Relaxed structures: Fm-3m Ag(111) on P63/mcm Hf5Ge3(0001)

7 cells of Ag(111) on 1 of Hf5Ge3(0001), with [2-31] along [11-20]; the film is strained by +3.8% and +3.8% in the plane and −2.9% along its normal. The learned potential PET-MAD placed the film on the substrate, for up to three pairs of terminations. DFT then relaxed up to 6 Å on each side of the interface, with the rest of the substrate held and the rest of the film rigid, and the same atoms of each slab alone.

The interface (Ag35Ge15Hf25), relaxed in r2SCAN+rVV10:
75
Lattice="7.929 0 0 -3.9645 6.8667 0 0 0 36" pbc="T T F"
Ge -1.54 2.676 6.541
Ge 2.421 4.187 6.536
Ge -0.865 6.866 6.534
Hf 0.959 1.649 6.648
Hf -3.009 5.219 6.651
Hf 2.074 6.865 6.659
Hf 3.966 2.287 7.704
Hf -0.001 4.578 7.704
Ge 1.558 2.693 9.235
Ge -2.405 4.168 9.235
Ge 0.853 6.864 9.236
Hf 6.937 1.718 9.292
Hf 2.971 5.141 9.288
Hf -1.982 6.865 9.285
Hf 3.966 2.287 10.619
Hf 0.001 4.577 10.618
Ge 3.087 0 12.022
Hf 5.928 0 12.022
Hf 1.001 1.733 12.022
Ge -1.543 2.673 12.022
Ge 2.421 4.194 12.022
Hf -2.964 5.133 12.022
Hf 3.965 2.289 13.398
Hf 0 4.578 13.398
Hf -1.977 6.864 14.748
Ge 4.824 0 14.774
Hf 6.928 1.727 14.755
Ge 1.556 2.698 14.787
Ge 5.514 4.179 14.775
Hf 2.982 5.171 14.76
Hf 3.965 2.285 16.196
Hf -0.005 4.581 16.194
Hf 5.958 0.003 17.45
Hf 0.951 1.659 17.413
Hf 4.942 5.167 17.45
Ge 3.135 0.009 17.521
Ge -1.568 2.732 17.519
Ge 2.38 4.133 17.532
Hf 3.96 2.314 19.081
Hf 0.007 4.588 19.076
Ag 3.953 6.854 19.639
Ag -1.212 2.236 20.188
Ag 2.623 4.702 20.226
Ag -1.432 6.804 20.183
Ag 5.122 0.083 20.404
Ag 1.458 2.382 20.425
Ag 5.303 4.414 20.425
Ag -0.037 4.582 22.15
Ag 5.573 2.619 22.649
Ag 3.398 0.715 22.653
Ag 0.388 1.633 22.719
Ag 2.822 3.576 22.678
Ag -2.833 5.728 22.71
Ag 2.306 6.452 22.73
Ag 1.662 0.35 24.934
Ag 6.759 1.331 24.934
Ag 3.927 2.312 24.934
Ag 1.096 3.293 24.934
Ag -1.736 4.274 24.934
Ag 3.361 5.255 24.934
Ag 0.529 6.235 24.934
Ag 7.89 0.025 27.214
Ag 5.058 1.006 27.214
Ag 2.226 1.987 27.214
Ag -0.606 2.968 27.214
Ag 4.492 3.949 27.214
Ag 1.66 4.93 27.214
Ag -1.172 5.911 27.214
Ag 3.36 0.678 29.493
Ag 0.529 1.659 29.493
Ag 5.626 2.64 29.493
Ag 2.794 3.621 29.493
Ag -0.038 4.602 29.493
Ag -2.869 5.583 29.493
Ag 2.228 6.564 29.493

The strained slab of Fm-3m Ag(111) alone (Ag35), relaxed in r2SCAN+rVV10:
35
Lattice="7.929 0 0 -3.9645 6.8667 0 0 0 22.4" pbc="T T F"
Ag 7.866 0.016 6.647
Ag 5.037 1.002 6.645
Ag 2.203 1.977 6.645
Ag -0.627 2.96 6.647
Ag 4.467 3.944 6.646
Ag 1.634 4.922 6.644
Ag -1.193 5.905 6.646
Ag 3.341 0.673 8.921
Ag 0.507 1.653 8.92
Ag 5.605 2.634 8.921
Ag 2.772 3.614 8.92
Ag -0.057 4.598 8.921
Ag -2.888 5.576 8.92
Ag 2.206 6.557 8.922
Ag 1.641 0.343 11.198
Ag 6.738 1.324 11.198
Ag 3.906 2.305 11.198
Ag 1.075 3.286 11.198
Ag -1.757 4.267 11.198
Ag 3.34 5.248 11.198
Ag 0.508 6.229 11.198
Ag 7.869 0.018 13.477
Ag 5.037 0.999 13.477
Ag 2.205 1.98 13.477
Ag -0.627 2.961 13.477
Ag 4.471 3.942 13.477
Ag 1.639 4.923 13.477
Ag -1.193 5.904 13.477
Ag 3.339 0.671 15.756
Ag 0.508 1.652 15.756
Ag 5.605 2.633 15.756
Ag 2.773 3.614 15.756
Ag -0.059 4.595 15.756
Ag -2.89 5.576 15.756
Ag 2.207 6.557 15.756

The interface (Ag35Ge15Hf25), relaxed in r2SCAN+rVV10:
75
Lattice="7.929 0 0 -3.9645 6.8667 0 0 0 38.4" pbc="T T F"
Hf 3.962 2.301 7.144
Ge 3.141 0.023 8.423
Ge 6.344 2.705 8.435
Ge 2.413 4.147 8.436
Hf 0.961 1.668 8.685
Hf -3.001 5.212 8.689
Hf 2.047 6.863 8.688
Hf -0.005 4.581 9.674
Hf 3.964 2.289 9.896
Hf 2.006 0.01 11.246
Hf 6.915 1.734 11.247
Hf 2.964 5.118 11.244
Ge 1.53 2.698 11.252
Ge -2.392 4.191 11.253
Ge 0.861 6.843 11.252
Hf 3.965 2.289 12.641
Hf 0 4.578 12.641
Ge 3.087 0 14.017
Hf 5.928 0 14.017
Hf 1.001 1.733 14.017
Ge -1.543 2.673 14.017
Ge 2.421 4.194 14.017
Hf -2.964 5.133 14.017
Hf 3.971 2.288 15.414
Hf -0.002 4.581 15.4
Hf 2.013 0.001 16.769
Hf -1.001 1.742 16.772
Ge 1.555 2.695 16.779
Ge -2.414 4.192 16.771
Hf 2.977 5.151 16.783
Ge 0.878 6.861 16.767
Hf 3.975 2.29 18.205
Hf -0.001 4.582 18.22
Hf 5.959 0.012 19.44
Hf 0.982 1.701 19.432
Hf -2.977 5.154 19.427
Ge 3.128 0.012 19.541
Ge -1.557 2.724 19.561
Ge 2.396 4.15 19.564
Hf 3.952 2.298 21.039
Ag 0.053 4.639 21.05
Ag 1.732 0.057 21.893
Ag 7.054 1.486 21.913
Ag 3.162 5.423 21.927
Ag 4.721 0.007 22.346
Ag 1.572 2.822 22.318
Ag -2.289 4.118 22.276
Ag 3.962 2.288 24.132
Ag 1.147 1.199 24.442
Ag -0.978 3.165 24.411
Ag 1.672 4.442 24.416
Ag -0.746 6.075 24.397
Ag 6.313 0.368 24.459
Ag 4.452 5.197 24.457
Ag 2.825 0.954 26.689
Ag 5.657 1.935 26.689
Ag 0.56 2.916 26.689
Ag 3.391 3.897 26.689
Ag -1.706 4.878 26.689
Ag 1.126 5.859 26.689
Ag 3.958 6.84 26.689
Ag 4.525 0.624 28.969
Ag -0.572 1.605 28.969
Ag 2.26 2.586 28.969
Ag 5.091 3.567 28.969
Ag -0.006 4.548 28.969
Ag 2.826 5.529 28.969
Ag -2.271 6.51 28.969
Ag 6.224 0.299 31.248
Ag 1.127 1.28 31.248
Ag 3.958 2.261 31.248
Ag -1.139 3.242 31.248
Ag 1.693 4.223 31.248
Ag 4.525 5.204 31.248
Ag -0.572 6.184 31.248

The interface (Ag35Ge15Hf25), relaxed in r2SCAN+rVV10:
75
Lattice="7.929 0 0 -3.9645 6.8667 0 0 0 38.4" pbc="T T F"
Hf 3.963 2.299 7.311
Hf -0.011 4.583 7.31
Ge 3.132 0.004 8.567
Ge -1.566 2.712 8.57
Ge 2.393 4.157 8.567
Hf 5.969 0.002 8.881
Hf 0.978 1.695 8.879
Hf -2.989 5.177 8.88
Hf 3.965 2.288 10.059
Hf -0.002 4.577 10.058
Hf 2.013 0 11.454
Hf 6.921 1.742 11.455
Ge 1.546 2.677 11.478
Ge -2.418 4.188 11.48
Hf 2.955 5.118 11.453
Ge 0.873 6.865 11.479
Hf 3.965 2.289 12.857
Hf 0 4.578 12.857
Ge 3.087 0 14.233
Hf 5.928 0 14.233
Hf 1.001 1.733 14.233
Ge -1.543 2.673 14.233
Ge 2.421 4.194 14.233
Hf -2.964 5.133 14.233
Hf 3.976 2.292 15.627
Hf -0.002 4.585 15.641
Hf 6.917 1.746 16.979
Ge 1.558 2.703 16.994
Ge -2.414 4.183 16.985
Hf 2.983 5.157 16.993
Hf -1.939 6.866 16.985
Ge 0.867 6.858 16.981
Hf 3.973 2.284 18.496
Hf -0.002 4.577 18.569
Hf 0.962 1.683 19.587
Hf 4.952 5.14 19.612
Hf 1.975 6.84 19.607
Ge 3.114 0.019 19.739
Ge 6.351 2.683 19.744
Ge 2.416 4.132 19.749
Ag 3.94 2.29 21.727
Ag 1.647 0.202 22.002
Ag 6.918 1.308 21.995
Ag 1.147 3.318 22.03
Ag 3.327 5.318 22.013
Ag 0.5 6.196 22.047
Ag -1.695 4.184 22.058
Ag 5.103 1.059 24.196
Ag 2.305 1.97 24.206
Ag 4.498 3.919 24.226
Ag 0.024 0.035 24.303
Ag -0.526 2.951 24.3
Ag 1.681 4.957 24.305
Ag -1.15 5.88 24.305
Ag 3.402 0.679 26.536
Ag 0.57 1.66 26.536
Ag 5.667 2.641 26.536
Ag 2.836 3.622 26.536
Ag 0.004 4.603 26.536
Ag -2.828 5.584 26.536
Ag 2.269 6.565 26.536
Ag 1.701 0.354 28.815
Ag 6.798 1.335 28.815
Ag 3.966 2.316 28.815
Ag 1.134 3.297 28.815
Ag -1.697 4.278 28.815
Ag 3.4 5.259 28.815
Ag 0.568 6.24 28.815
Ag 0.003 0.026 31.095
Ag 5.1 1.007 31.095
Ag 2.269 1.988 31.095
Ag -0.563 2.969 31.095
Ag 4.534 3.95 31.095
Ag 1.702 4.931 31.095
Ag -1.129 5.912 31.095
